Relaxed surfaces of SmCaRuCoSi2 (P4/nmm)

Miller indices refer to the conventional cell with roughly a = 4.1 Å, c = 13.4 Å. A slab's termination, or an adsorbate's site, needn't be the most stable one. Unless it was free, the lattice is the bulk crystal's, which may come from another functional.

A (001) slab (2 Ca, 2 Co, 2 Ru, 4 Si and 2 Sm atoms, net moment 2.3 μB), relaxed in r2SCAN with the first 4 atoms held:
12
Lattice="4.1789 0 0 0 4.1789 0 0 0 26.2735" pbc="T T F"
Si 3.134 3.134 10.842
Ca 1.045 1.045 11.861
Sm 3.134 3.134 14.196
Si 1.045 1.045 15.169
Ca 3.134 3.134 7.735
Si 1.045 1.045 8.764
Co 3.134 1.045 9.782
Co 1.045 3.134 9.782
Ru 3.134 1.045 16.378
Ru 1.045 3.134 16.378
Si 3.134 3.134 17.581
Sm 1.045 1.045 18.5
